Relaxed structures: amorphous SiO2/HfO2 with an oxide layer of 75% Ba and 25% Te

Each slab has the added oxide between SiO2 below and HfO2 above. Learned potentials melted, quenched and relaxed it. DFT then relaxed only its middle, for up to 12 steps.

A slab (Ba6Hf24O106Si24Te2), relaxed in r2SCAN:
162
Lattice="10.5 0 0 0 10.5 0 0 0 30" pbc="T T F"
O 8.038 7.598 5.358
O 1.297 8.131 5.443
O 9.515 9.741 5.38
O 1.598 0.231 5.608
O 1.614 5.299 5.561
O 8.597 4.931 5.743
O 6.602 9.758 5.837
O 2.584 2.646 5.857
Si 0.568 9.525 5.941
Si 8.099 9.102 5.987
O 4.185 0.449 6.318
Si 8.619 6.443 6.322
Si 1.216 6.733 6.284
Si 2.69 1.112 6.44
O 0.085 3.268 6.355
Si 1.607 3.85 6.365
O 10.165 6.702 6.723
Si 9.147 3.828 6.819
O 7.977 2.748 6.985
Si 5.559 10.349 6.976
O 2.138 6.81 7.619
O 8.351 9.051 7.599
O 0.426 9.484 7.567
O 6.371 1.012 7.723
O 7.773 6.522 7.694
O 2.039 4.202 7.884
O 2.243 1.185 8.01
O 9.152 0.88 8.185
Si 7.746 1.691 8.18
O 5.19 9.317 8.208
O 9.245 4.48 8.327
Si 9.56 9.828 8.355
Si 2.451 5.575 8.632
Si 8.066 5.465 8.875
O 4.051 5.562 8.877
O 6.657 4.666 8.954
Si 2.387 1.562 9.588
Si 5.417 5.455 9.653
Si 5.402 8.737 9.719
O 7.466 1.955 9.754
O 3.87 2.329 9.835
O 5.83 7.092 9.889
O 9.631 9.503 9.911
O 1.702 5.693 10.041
O 2.55 0.078 10.24
O 8.513 6.163 10.246
O 1.213 2.351 10.256
O 6.412 9.878 10.346
Si 6.93 0.861 10.835
O 4.178 8.704 10.797
O 1.597 8.151 10.87
O 5.157 4.447 10.958
Si 4.619 2.868 11.152
Si 2.68 9.308 11.172
Si 1.541 6.596 11.407
Si 9.335 9.717 11.482
O 5.778 1.741 11.603
O 8.208 0.416 11.749
Si 8.914 6.634 11.769
O 0.008 6.281 11.945
O 8.755 8.288 11.981
O 0.117 10.211 12.289
O 3.603 2.882 12.406
Ba 0.394 2.696 12.495
O 2.642 6.315 12.505
O 2.647 9.713 12.749
Ba 5.251 6.674 12.809
O 7.962 6.054 12.885
Si 1.19 9.976 13.599
Si 3.499 3.436 13.948
O 1.182 0.935 14.24
O 4.691 4.594 14.155
O 2.002 3.869 14.261
Ba 5.072 0.076 14.391
O 0.759 8.652 14.37
O 4.11 2.39 15.031
O 4.37 7.539 15.019
Ba 8.928 7.763 14.999
Ba 2.017 6.411 15.281
O 7.111 0.73 15.823
O 3.273 10.147 15.917
Te 5.299 4.169 16.042
O 6.226 5.917 15.992
O 6.582 8.521 15.959
O 9.63 5.621 16.105
Si 5.46 7.364 16.182
Ba 1.938 2.063 16.514
Te 8.953 3.983 16.627
O 3.717 4.719 16.714
O 9.236 9.444 17.188
Hf 7.265 10.046 17.247
O 4.751 7.557 17.645
Hf 3.425 9.323 17.614
O 10.369 3.601 17.779
O 7.621 4.246 17.914
O 1.843 8.044 18.007
O 5.238 10.313 18.064
O 2.019 0.122 18.291
Hf 0.071 9.358 18.639
O 7.202 7.816 18.82
O 7.407 0.769 18.901
O 2.135 3.951 18.898
O 5.322 4.028 19.344
O 10.454 0.797 19.369
O 10.407 7.494 19.404
Hf 5.359 7.588 19.706
Hf 0.198 4.116 19.79
O 3.723 8.829 19.773
Hf 5.509 0.639 19.884
O 3.78 1.689 20.011
Hf 7.296 4.144 19.975
O 9.03 5.401 19.983
Hf 2.049 7.474 20.018
Hf 3.556 4.184 20.148
O 3.77 6.226 20.052
Hf 1.959 0.79 20.181
O 9.041 2.907 20.168
Hf 8.531 7.391 20.22
O 9.045 9.4 20.213
Hf 8.705 0.923 20.371
O 6.581 2.217 20.74
O 1.231 5.697 20.719
O 6.568 6.061 20.678
O 1.313 9.366 20.664
O 6.101 9.383 20.713
O 1.164 2.525 20.78
O 2.523 0.627 22.31
O 7.773 0.627 22.314
O 2.521 4.127 22.312
O 7.773 4.127 22.316
O 2.523 7.627 22.309
O 7.775 7.626 22.315
O 5.245 0.627 22.507
O 10.495 0.627 22.503
O 5.243 4.125 22.506
O 10.493 4.128 22.507
O 5.247 7.626 22.506
O 10.494 7.628 22.506
Hf 1.109 2.378 22.794
Hf 6.361 2.377 22.799
Hf 1.109 5.879 22.793
Hf 6.36 5.875 22.797
Hf 1.11 9.377 22.791
Hf 6.361 9.377 22.796
Hf 3.773 0.625 23.896
Hf 9.026 0.626 23.897
Hf 3.772 4.125 23.897
Hf 9.023 4.126 23.9
Hf 3.773 7.626 23.893
Hf 9.024 7.627 23.899
O 2.478 2.379 24.268
O 4.92 2.376 24.323
O 7.73 2.379 24.274
O 10.171 2.375 24.32
O 2.477 5.881 24.267
O 4.918 5.875 24.319
O 7.728 5.878 24.273
O 10.171 5.877 24.321
O 2.479 9.38 24.266
O 4.92 9.375 24.319
O 7.729 9.38 24.272
O 10.172 9.377 24.319

A slab (Ba6Hf24O106Si24Te2), relaxed in r2SCAN:
162
Lattice="10.5 0 0 0 10.5 0 0 0 30" pbc="T T F"
O 6.117 7.909 5.334
O 3.55 8.438 5.272
O 8.722 7.001 5.505
O 0.806 8.001 5.467
O 2.307 5.9 5.713
O 5.354 0.035 5.931
Si 2.321 7.546 5.894
O 6.654 5.325 5.975
Si 4.986 8.916 5.959
Si 7.18 6.887 6.064
O 6.625 2.439 6.336
Si 10.06 7.42 6.371
O 7.717 10.283 6.8
Si 6.469 0.862 6.856
O 0.992 3.598 6.907
Si 6.401 3.985 6.917
Si 1.484 5.181 6.962
O 0.138 6.085 7.132
O 9.618 8.591 7.423
O 4.889 4.062 7.487
O 2.421 7.739 7.509
O 7.299 7.582 7.55
O 4.834 8.659 7.565
Si 8.091 9.01 7.787
O 7.447 4.266 8.116
Si 1.266 2.675 8.242
O 2.571 5.163 8.188
O 0.709 1.144 8.355
O 2.889 2.609 8.433
Si 3.432 8.661 8.359
O 2.777 10.134 8.352
O 6.251 1.048 8.481
Si 3.678 4.028 8.553
Si 1.538 0.095 9.267
O 7.64 9.45 9.288
O 0.666 3.483 9.527
Si 7.479 4.669 9.672
Si 6.772 0.237 9.815
O 3.82 8.061 9.769
O 0.74 9.295 9.773
O 8.839 5.425 10.005
O 4.066 4.301 10.073
O 6.254 5.623 10.108
O 7.45 3.312 10.55
O 1.999 0.785 10.638
O 7.886 0.862 10.845
O 5.542 10.367 10.803
O 9.849 7.525 10.854
Si 0.517 3.545 11.131
Si 5.063 5.099 11.096
Si 0.656 8.398 11.12
Si 3.475 7.718 11.291
Si 9.427 6.043 11.38
O 1.899 7.403 11.352
Si 8.21 2.306 11.533
O 9.809 2.542 11.53
O 0.214 5.038 11.68
O 4.301 6.424 11.733
O 1.874 3.013 11.909
Si 2.226 1.41 12.088
O 3.758 9.035 12.176
O 5.462 4.182 12.285
Si 4.781 10.315 12.284
O 3.803 1.155 12.454
O 0.415 9.215 12.473
O 8.561 6.308 12.685
Ba 8.081 9.011 12.771
O 7.732 2.251 13.067
O 1.3 0.94 13.303
O 5.749 10.078 13.512
Ba 3.772 3.826 13.905
Si 0.695 10.016 13.931
Si 7.703 3.045 14.489
O 8.934 4.12 14.522
O 9.679 10.125 14.461
Te 10.119 5.657 14.669
O 6.236 3.628 14.845
O 1.762 9.434 14.944
O 7.899 2.124 15.827
O 0.774 4.649 15.788
O 4.293 5.67 15.827
O 4.122 2.141 15.898
O 9.137 6.476 15.993
Ba 4.027 9.884 15.995
Te 6.103 5.981 16.051
Hf 5.843 2.47 16.669
Ba 8.717 10.274 16.819
O 6.022 7.488 17.2
O 6.175 0.596 17.257
O 6.397 4.484 17.287
Ba 2.707 4.201 17.421
Ba 9.233 3.974 17.472
O 4.903 2.683 18.641
O 9.853 1.769 18.715
O 2.157 2.156 19.013
O 2.045 6.213 18.988
O 10.202 9.441 18.974
O 7.349 2.498 19.091
O 4.833 5.883 19.103
O 4.945 9.403 19.054
O 7.455 9.411 19.083
O 2.233 9.495 19.085
O 7.469 5.925 19.165
Hf 6.132 0.621 19.313
Hf 6.047 7.637 19.361
Hf 1.059 7.845 19.446
Hf 0.856 0.663 19.495
Hf 6.083 4.242 19.465
O 9.7 4.186 20.138
Hf 8.811 2.349 20.522
O 9.888 7.447 20.491
Hf 3.354 2.494 20.597
Hf 3.393 5.871 20.612
Hf 8.766 9.375 20.593
Hf 3.604 9.497 20.627
O 4.64 0.821 20.675
Hf 8.702 5.799 20.706
O 4.623 4.12 20.834
O 4.588 7.669 20.826
O 7.415 0.641 20.993
O 9.957 0.638 20.982
O 2.146 0.669 21.133
O 2.171 4.2 21.092
O 7.338 4.163 21.134
O 7.365 7.723 21.071
O 2.088 7.769 21.108
O 8.53 2.433 22.749
O 3.281 5.925 22.749
O 8.53 5.93 22.748
O 3.284 9.426 22.744
O 8.536 9.428 22.748
O 3.28 2.436 22.75
O 0.751 2.429 22.939
O 6.001 2.43 22.943
O 0.752 5.927 22.94
O 6.002 5.928 22.945
O 0.756 9.429 22.947
O 6.007 9.427 22.937
Hf 1.867 0.68 23.229
Hf 7.119 0.68 23.225
Hf 1.871 4.179 23.231
Hf 7.12 4.179 23.231
Hf 1.871 7.677 23.227
Hf 7.122 7.678 23.23
Hf 4.533 2.428 24.335
Hf 9.782 2.429 24.334
Hf 4.533 5.926 24.337
Hf 9.784 5.928 24.334
Hf 4.536 9.426 24.328
Hf 9.783 9.427 24.336
O 3.236 0.681 24.7
O 5.678 0.675 24.75
O 8.484 0.682 24.701
O 3.237 4.186 24.709
O 8.488 4.186 24.706
O 3.24 7.679 24.699
O 8.49 7.68 24.706
O 0.427 0.68 24.758
O 0.431 4.176 24.757
O 5.681 4.175 24.761
O 0.432 7.676 24.756
O 5.683 7.68 24.757

A slab (Ba6Hf24O106Si24Te2), relaxed in r2SCAN:
162
Lattice="10.5 0 0 0 10.5 0 0 0 30" pbc="T T F"
O 10.174 3.996 5.369
O 0.719 6.55 5.437
O 10.313 9.225 5.53
O 7.575 3.194 5.671
O 2.319 4.42 5.748
O 6.128 1.006 5.847
O 9.475 1.37 5.761
O 4.923 3.544 6.022
Si 0.816 5 6.002
Si 9.132 2.937 6.078
Si 0.765 8.012 6.141
O 2.261 8.677 6.201
Si 6.217 2.586 6.348
O 4.152 6.164 6.29
Si 10.264 0.127 6.414
O 5.412 8.695 6.424
Si 3.755 4.588 6.521
O 3.888 0.28 6.601
O 1.303 0.606 6.63
Si 5.433 10.312 6.742
Si 2.505 10.096 7.003
Si 4.936 7.294 7.167
O 0.504 5.069 7.6
O 6.242 6.45 7.614
O 9.269 3.171 7.682
O 0.287 7.834 7.685
O 9.679 10.195 7.877
O 6.409 2.52 7.974
O 8.171 8.088 8.035
O 3.454 4.271 8.084
O 6.099 10.469 8.225
Si 9.619 8.668 8.435
Si 9.75 4.507 8.467
O 4.032 7.667 8.471
O 8.523 5.543 8.593
Si 7.463 6.754 8.606
O 2.544 9.824 8.595
Si 6.594 1.3 9.035
Si 3.054 5.298 9.378
O 2.189 6.694 9.479
Si 2.848 8.312 9.553
O 8.094 1.377 9.706
O 10.134 4.252 10.02
O 9.681 8.46 10.004
O 6.769 7.046 10.059
O 2.185 4.194 10.192
O 4.383 5.445 10.314
O 5.688 1.049 10.418
O 4.079 8.32 10.718
O 1.681 8.963 10.68
Si 5.551 7.709 11
O 10.164 0.291 11.084
Si 0.851 4.264 11.107
Si 0.148 9.202 11.084
Si 8.79 1.176 11.195
Ba 3.285 1.875 11.435
O 6.329 9.013 11.565
Si 6.103 0.111 11.783
O 9.059 2.542 12.027
Si 4.556 5.255 11.952
O 0.681 5.653 12.011
O 7.636 0.508 12.131
O 1.092 3.036 12.077
O 5.54 6.579 12.218
O 5.042 3.792 12.292
O 10.149 8.503 12.427
Ba 8.521 6.51 12.468
O 3.172 5.571 12.753
O 5.05 0.508 12.902
Si 1.726 6.064 13.243
O 1.845 7.643 13.611
Te 9.973 2.744 13.821
O 8.983 4.335 13.951
Ba 6.497 2.627 14.173
Te 0.514 8.884 14.39
O 1.15 5.299 14.561
O 8.811 1.656 14.755
O 9.699 7.666 14.885
O 6.424 5.027 15.116
Ba 4.267 9.163 15.682
O 3.287 5.266 15.929
O 1.678 9.071 15.889
Si 1.685 5.226 16.124
Ba 8.742 5.749 16.222
O 3.375 1.204 16.349
Hf 5.142 5.234 16.505
O 0.986 3.924 16.805
O 5.818 0.476 16.915
O 5.754 7.088 16.915
O 5.363 3.162 16.956
O 1.178 6.476 17.025
Si 4.689 1.651 17.09
Ba 0.984 0.298 17.717
O 9.781 2.061 18.587
O 7.089 5.229 18.571
O 7.366 8.845 18.612
O 4.615 5.28 18.66
O 9.764 5.375 18.666
O 10.2 8.615 18.69
O 4.787 8.912 18.713
O 4.602 1.671 18.763
Hf 0.502 3.621 18.793
O 7.129 1.883 18.884
Hf 0.689 6.905 18.94
Hf 6.122 7.221 18.904
Hf 6.218 0.017 18.98
O 2.03 2.462 19.229
Hf 6.032 3.55 19.174
O 1.692 5.074 19.663
O 2.474 7.385 19.761
O 2.397 10.404 19.957
Hf 8.867 8.877 20.202
Hf 3.34 1.623 20.334
Hf 8.722 1.784 20.269
Hf 8.563 5.327 20.311
Hf 3.485 5.498 20.263
Hf 3.602 8.914 20.316
O 7.585 7.094 20.375
O 7.588 0.016 20.461
O 7.414 3.649 20.626
O 4.547 3.591 20.673
O 10.01 3.601 20.719
O 4.856 7.083 20.702
O 4.9 0.098 20.754
O 10.018 0.12 20.755
O 10.102 7.014 20.762
O 3.644 1.847 22.395
O 8.895 1.849 22.399
O 3.635 5.333 22.398
O 8.885 5.333 22.399
O 3.642 8.837 22.397
O 8.894 8.837 22.398
O 0.918 1.839 22.59
O 6.169 1.843 22.592
O 0.912 5.336 22.594
O 6.161 5.341 22.599
O 0.919 8.834 22.586
O 6.165 8.838 22.593
Hf 5.054 0.092 22.881
Hf 10.305 0.086 22.88
Hf 5.048 3.59 22.884
Hf 10.295 3.586 22.885
Hf 5.048 7.089 22.885
Hf 10.3 7.085 22.882
Hf 2.386 1.838 23.977
Hf 7.637 1.842 23.982
Hf 2.381 5.334 23.981
Hf 7.632 5.339 23.985
Hf 2.385 8.834 23.977
Hf 7.635 8.839 23.979
O 3.676 0.09 24.346
O 8.928 0.091 24.346
O 1.237 0.084 24.404
O 6.488 0.09 24.407
O 1.231 3.586 24.411
O 3.672 3.588 24.355
O 6.481 3.59 24.414
O 8.922 3.59 24.36
O 1.233 7.087 24.41
O 3.673 7.087 24.352
O 6.483 7.093 24.415
O 8.925 7.087 24.35

A slab (Ba6Hf24O106Si24Te2), relaxed in r2SCAN:
162
Lattice="10.5 0 0 0 10.5 0 0 0 30" pbc="T T F"
O 3.506 0.895 5.242
O 6.03 0.002 5.369
O 0.724 1.404 5.392
O 8.492 1.073 5.47
O 3.828 8.836 5.681
Si 4.524 10.298 5.905
Si 2.151 1.126 6.124
Si 9.848 1.529 6.249
O 1.508 7.546 6.242
Si 7.138 0.727 6.314
O 7.426 4.479 6.298
O 4.62 3.964 6.354
O 1.972 4.996 6.451
O 9.909 5.659 6.532
O 9.697 3.078 6.656
Si 2.565 8.672 6.725
O 1.912 10.171 6.846
O 6.497 2.115 6.885
Si 0.924 6.165 6.916
O 2.488 2.455 7.02
Si 6.124 3.7 6.957
Si 3.104 3.962 7.021
Si 8.919 4.444 7.004
O 4.598 0.019 7.543
O 7.571 10.186 7.498
O 9.974 0.565 7.562
O 3.237 8.404 8.199
Si 8.942 10.105 8.38
O 6.092 4.233 8.5
O 3.309 4.565 8.486
O 0.801 6.593 8.485
O 8.658 4.427 8.622
O 9.435 8.549 8.615
Si 4.135 9.627 8.828
Si 7.329 4.402 9.521
Si 10.459 7.55 9.457
O 5.496 9.159 9.575
O 8.696 0.279 9.838
O 3.276 10.426 9.978
Si 3.316 4.82 10.089
O 0.799 8.679 10.272
O 7.23 5.786 10.371
O 7.313 3.182 10.574
O 2.443 6.005 10.603
O 9.855 6.564 10.61
O 3.144 3.3 10.713
O 4.815 5.085 10.805
Si 5.812 8.972 11.148
Si 6.004 5.955 11.397
Si 8.421 10.451 11.391
O 5.466 7.462 11.539
O 7.362 9.217 11.489
Si 3.286 10.434 11.61
Si 0.605 9.012 11.833
Si 6.946 2.625 12.042
O 4.744 9.824 12.033
O 7.649 1.16 12.137
O 9.837 10.015 12.089
Si 3.682 2.838 12.157
Si 10.23 6.207 12.16
O 3.109 1.336 12.339
O 5.33 2.649 12.302
O 2.079 9.545 12.275
O 0.769 5.035 12.533
O 0.398 7.64 12.694
O 6.298 5.574 12.947
O 8.857 5.921 12.947
Ba 3.168 6.694 12.921
O 7.693 3.47 13.205
O 3.019 3.803 13.297
Si 7.694 5.059 13.691
Si 1.421 4.213 13.86
O 0.551 2.995 14.308
O 1.749 5.378 14.931
O 7.751 5.119 15.259
O 3.55 7.784 15.252
Te 1.841 8.187 15.823
Ba 7.469 2.425 15.921
O 7.127 10.207 15.97
Te 7.315 8.365 16.103
Ba 0.601 1.46 16.343
O 2.185 9.909 16.399
Ba 3.872 4.954 16.779
Ba 10.126 5.382 16.889
Ba 4.549 0.251 16.961
O 8.918 8.15 17.122
O 5.501 2.817 17.257
O 2.302 2.944 17.302
O 9.311 3.027 17.341
O 5.961 8.011 17.345
O 1.835 7.277 17.476
O 7.47 1.649 19.046
O 3.965 1.541 19.095
O 0.44 1.582 19.053
O 0.52 4.145 19.142
O 7.389 4.173 19.122
O 4.046 6.858 19.086
O 0.528 9.318 19.113
O 3.954 9.365 19.138
O 3.953 4.137 19.191
Hf 9.147 8.35 19.238
O 7.361 9.482 19.154
Hf 2.223 2.788 19.281
Hf 5.705 2.808 19.275
Hf 9.183 2.828 19.32
Hf 2.305 8.105 19.405
O 10.277 6.732 19.524
Hf 5.768 8.036 19.524
O 7.633 6.985 19.569
Hf 0.476 0.24 20.637
Hf 3.95 0.248 20.696
Hf 7.439 0.313 20.667
Hf 0.544 5.339 20.708
Hf 7.303 5.349 20.7
Hf 3.94 5.482 20.67
O 2.17 6.619 20.74
O 2.196 1.339 20.868
O 5.703 1.37 20.864
O 9.219 1.383 20.882
O 5.648 6.593 20.979
O 2.219 4.088 21.127
O 5.683 4.076 21.108
O 9.18 4.31 21.074
O 2.223 9.312 21.118
O 5.676 9.326 21.14
O 9.203 9.3 21.083
O 0.45 5.247 22.8
O 3.935 5.248 22.8
O 7.44 5.247 22.796
O 0.449 10.498 22.804
O 3.944 10.496 22.808
O 7.447 10.497 22.809
O 0.449 2.72 23.003
O 3.947 2.72 23.001
O 7.451 2.721 22.998
O 0.443 7.972 22.995
O 3.943 7.971 23.001
O 7.444 7.971 22.992
Hf 2.197 3.838 23.288
Hf 5.697 3.837 23.282
Hf 9.2 3.835 23.285
Hf 2.193 9.088 23.289
Hf 5.694 9.088 23.292
Hf 9.195 9.088 23.288
Hf 0.449 1.249 24.392
Hf 3.948 1.251 24.391
Hf 7.45 1.254 24.391
Hf 0.443 6.502 24.385
Hf 3.941 6.499 24.386
Hf 7.442 6.501 24.381
O 2.2 2.4 24.819
O 5.701 2.401 24.811
O 9.198 2.401 24.818
O 2.194 5.208 24.762
O 5.69 5.208 24.751
O 9.194 5.21 24.752
O 5.695 7.648 24.813
O 2.189 7.651 24.815
O 9.191 7.65 24.812
O 2.196 10.457 24.763
O 5.697 10.458 24.765
O 9.202 10.458 24.762

A slab (Ba6Hf24O106Si24Te2), relaxed in r2SCAN:
162
Lattice="10.5 0 0 0 10.5 0 0 0 30" pbc="T T F"
O 4.682 3.587 5.44
O 3.889 1.062 5.525
O 5.248 6.187 5.518
O 7.399 4.626 5.552
O 4.439 8.883 5.615
O 2.062 2.992 5.877
Si 5.783 4.693 5.936
O 0.279 1.008 5.957
O 9.86 3.636 6.129
Si 3.622 2.554 6.164
O 8.658 9.953 6.213
O 9.553 6.292 6.287
Si 5.192 7.603 6.313
Si 4.602 10.347 6.322
Si 0.587 2.57 6.449
O 6.201 0.14 6.489
Si 8.778 4.847 6.453
O 6.732 8.081 6.59
O 0.325 8.695 6.724
Si 10.162 10.208 6.754
Si 7.301 9.563 6.992
Si 10.303 7.266 7.378
O 5.727 4.439 7.528
O 4.367 7.405 7.683
O 3.867 2.398 7.783
O 4.069 10.345 7.867
O 8.222 4.952 8
O 1.017 6.368 7.994
O 0.714 2.523 8.065
O 10.142 0.188 8.309
O 9.318 7.638 8.622
O 7.586 9.566 8.595
Si 6.739 4.906 8.686
Si 4.22 1.172 8.809
Si 10.347 1.604 9.076
O 8.938 2.354 9.237
Si 4.479 6.776 9.156
O 3.243 5.668 9.313
O 5.927 6.114 9.361
Si 1.653 6.119 9.473
Si 8.416 8.574 9.555
O 5.56 1.069 9.756
O 3.083 1.526 9.906
O 6.88 3.823 9.893
O 0.808 4.949 10.219
O 4.178 7.946 10.231
O 7.249 7.878 10.436
O 0.554 1.343 10.475
Si 8.155 2.997 10.486
O 1.675 7.371 10.485
O 9.45 9.053 10.702
O 2.286 9.815 10.741
Si 2.037 0.877 11.009
Si 2.844 8.356 11.152
Si 6.164 0.954 11.285
O 7.605 1.712 11.324
O 9.088 3.996 11.338
Si 10.375 4.968 11.608
Ba 3.242 3.843 11.681
O 9.821 6.517 11.815
O 6.198 9.894 11.82
Si 6.745 8.315 11.916
Si 9.526 8.107 12.036
O 2.283 1.579 12.394
O 5.3 1.872 12.36
O 5.751 7.228 12.533
O 3.095 8.24 12.691
O 0.821 4.506 12.791
O 8.106 8.268 12.822
O 0.172 8.752 12.939
O 6.178 4.658 13.381
O 3.773 5.593 13.414
Si 5.256 6.106 13.689
Te 5.922 2.857 14.031
O 9.696 0.529 14.238
Ba 1.56 6.694 14.179
Si 0.142 9.75 14.242
O 1.675 10.198 14.519
O 4.229 2.925 14.63
Ba 4.588 9.467 14.63
Ba 1.463 2.279 14.848
O 5.588 6.779 15.095
O 7.266 10.087 15.383
O 10.37 8.773 15.538
O 9.479 2.81 15.665
O 2.79 7.993 16.046
Hf 8.699 0.67 16.114
O 9.695 5.585 16.299
Te 8.386 4.095 16.448
Ba 7.79 7.748 16.393
O 3.258 0.376 16.501
Hf 1.687 9.522 16.502
O 0.235 0.626 16.948
O 7.344 2.026 16.873
Ba 3.814 6.06 17.518
O 8.313 9.924 17.945
O 1.611 4.587 18.024
O 5.862 4.786 18.061
O 9.012 4.225 18.236
Hf 0.019 5.856 18.334
O 5.453 9.997 18.288
Hf 3.739 0.686 18.419
O 9.379 7.461 18.537
O 1.969 9.887 18.498
Hf 6.946 1.038 18.671
O 5.069 2.108 18.723
O 1.445 7.216 18.755
O 8.996 1.595 18.88
O 2.23 1.989 18.875
Hf 0.392 0.938 18.967
O 7.011 7.735 19.576
Hf 5.639 3.917 19.741
O 3.909 7.63 19.678
Hf 8.658 8.866 19.693
Hf 1.85 3.74 19.831
Hf 8.847 3.322 20.046
Hf 2.173 8.547 19.967
Hf 5.472 8.819 19.955
O 7.058 2.41 20.127
O 3.68 4.578 20.247
O 0.129 5.016 20.248
O 0.261 2.469 20.313
O 0.103 9.872 20.265
O 3.686 10.18 20.352
O 7.138 10.223 20.375
O 7.324 4.846 20.459
O 1.931 3.703 22.025
O 5.429 3.703 22.025
O 8.925 3.705 22.028
O 1.94 8.954 22.021
O 5.441 8.953 22.026
O 8.936 8.955 22.022
O 1.933 0.983 22.215
O 5.434 0.981 22.222
O 8.933 0.985 22.219
O 1.934 6.232 22.219
O 5.436 6.232 22.221
O 8.935 6.233 22.22
Hf 0.183 5.119 22.508
Hf 3.684 5.119 22.506
Hf 7.183 5.118 22.509
Hf 0.183 10.37 22.501
Hf 3.683 10.369 22.505
Hf 7.184 10.368 22.508
Hf 1.931 2.454 23.608
Hf 5.43 2.456 23.61
Hf 8.93 2.455 23.612
Hf 1.937 7.707 23.607
Hf 5.438 7.706 23.612
Hf 8.937 7.706 23.609
O 0.183 1.307 24.032
O 3.678 1.311 24.031
O 7.182 1.308 24.036
O 0.176 3.75 23.982
O 3.679 3.753 23.983
O 7.174 3.75 23.986
O 0.187 6.56 24.035
O 3.686 6.562 24.031
O 7.188 6.558 24.037
O 0.186 9.002 23.974
O 3.688 9.005 23.983
O 7.189 9.002 23.984

A slab (Ba6Hf24O106Si24Te2), relaxed in r2SCAN:
162
Lattice="10.5 0 0 0 10.5 0 0 0 30" pbc="T T F"
O 6.337 0.711 5.34
O 6.951 3.549 5.27
O 4.456 2.57 5.64
O 8.089 6.135 5.595
O 9.718 8.455 5.652
Si 6.037 2.273 5.781
O 7.079 8.586 5.822
O 1.895 8.942 5.804
O 0.237 0.528 5.947
Si 7.242 4.876 6.242
Si 8.378 7.651 6.187
Si 0.393 9.435 6.246
O 2.039 2.406 6.277
O 3.613 6.975 6.331
O 4.548 9.423 6.311
Si 6.135 9.835 6.261
O 5.799 5.492 6.636
Si 3.227 8.515 6.659
O 9.952 2.892 6.768
Si 0.662 1.818 6.853
Si 3.451 2.865 6.896
O 3.433 4.455 7.178
Si 4.321 5.8 7.202
O 6.229 2.314 7.379
O 8.01 4.345 7.587
O 8.595 7.397 7.775
O 6.647 10.227 7.758
O 0.296 9.447 7.859
Si 8.977 3.139 8.05
O 2.76 8.645 8.233
O 3.767 2.085 8.313
Si 6.831 1.205 8.379
O 0.946 1.65 8.463
O 8.358 1.677 8.482
O 4.397 6.359 8.698
Si 1.286 8.733 8.92
O 0.512 7.299 9.097
Si 9.392 7.759 9.189
O 9.819 3.48 9.383
O 9.048 9.34 9.492
O 5.953 1.563 9.704
Si 4.476 2.276 9.732
Si 0.351 2.285 9.853
O 4.627 3.871 9.944
Si 4.155 5.45 10.111
O 1.453 9.519 10.286
O 2.573 5.399 10.497
O 10.116 1.122 10.723
O 9.099 7.196 10.712
O 1.415 3.043 10.796
Si 9.099 10.316 10.798
O 3.7 1.461 10.879
O 7.643 0.214 11.213
O 3.64 8.203 11.178
O 5.153 5.89 11.32
Si 1.564 4.548 11.472
Si 2.256 8.808 11.55
O 0.116 5.119 11.823
Ba 6.006 8.535 11.859
Si 9.973 7.794 12.048
O 9.714 9.43 12.045
O 1.114 7.782 12.146
Si 3.692 0.761 12.363
O 2.473 10.155 12.51
Ba 6.932 2.163 12.586
O 7.209 4.876 12.634
O 5.116 0.255 12.789
Si 5.675 5.425 12.847
O 2.313 4.376 12.902
Hf 9.139 5.063 13.227
O 3.115 1.938 13.336
O 4.871 4.007 13.269
O 9.263 7.126 13.297
O 9.251 3.059 13.557
Si 3.38 3.501 13.718
Ba 0.482 0.882 13.775
O 5.559 6.656 13.817
Te 7.923 9.979 14.822
O 8.127 1.357 15.233
O 9.341 5.077 15.192
O 3.146 3.539 15.283
O 9.669 9.608 15.34
Hf 9.226 3.169 15.726
O 0.657 2.636 15.814
O 6.694 9.533 16.092
Si 2.163 2.926 16.468
Ba 5.074 7.332 16.8
Ba 10.488 7.387 16.812
O 2.727 1.484 16.982
O 8.213 3.429 17.354
O 2.749 7.811 17.388
O 2.154 4.097 17.516
O 8.408 8.095 17.904
Ba 7.4 0.453 18.348
Te 2.164 0.753 18.827
O 5.991 2.612 18.983
O 6.204 5.836 19.004
O 0.706 8.823 19.002
O 0.862 2.392 19.105
Hf 7.408 4.057 19.141
O 3.521 5.793 19.148
O 6.058 8.835 19.051
O 1.008 5.95 19.202
Hf 2.394 7.634 19.291
Hf 2.213 4.215 19.517
O 8.738 5.613 19.514
Hf 7.574 7.38 19.461
O 3.395 9.777 19.544
O 3.297 2.035 19.623
O 9.213 0.376 20.174
O 8.6 3.022 20.265
Hf 10.209 2.097 20.724
Hf 5.028 2.466 20.699
Hf 4.874 5.82 20.679
Hf 5.016 9.202 20.691
Hf 10.352 9.33 20.698
Hf 10.257 6.019 20.756
O 3.788 7.585 20.846
O 9.037 7.777 20.821
O 3.708 4.095 20.948
O 5.841 0.585 21.074
O 0.798 4.119 21.121
O 6.268 4.133 21.134
O 1.102 0.497 21.19
O 6.288 7.497 21.229
O 1.083 7.56 21.242
O 10.335 2.314 22.847
O 10.335 5.815 22.848
O 10.336 9.313 22.849
O 5.084 2.314 22.854
O 5.084 5.814 22.854
O 5.085 9.313 22.853
O 2.362 2.309 23.049
O 7.61 2.309 23.049
O 2.362 5.809 23.047
O 7.611 5.81 23.048
O 2.364 9.309 23.045
O 7.613 9.309 23.049
Hf 1.25 0.559 23.332
Hf 6.5 0.558 23.338
Hf 1.25 4.059 23.332
Hf 6.499 4.06 23.337
Hf 1.25 7.559 23.331
Hf 6.499 7.559 23.337
Hf 3.835 2.308 24.438
Hf 9.088 2.309 24.433
Hf 3.834 5.809 24.438
Hf 9.086 5.809 24.434
Hf 3.835 9.308 24.436
Hf 9.088 9.307 24.435
O 5.131 0.561 24.81
O 10.382 0.563 24.805
O 5.131 4.061 24.811
O 10.382 4.061 24.804
O 5.13 7.562 24.811
O 10.383 7.562 24.806
O 2.69 0.559 24.86
O 7.942 0.559 24.861
O 2.69 4.06 24.86
O 7.942 4.06 24.86
O 2.689 7.559 24.859
O 7.942 7.558 24.862
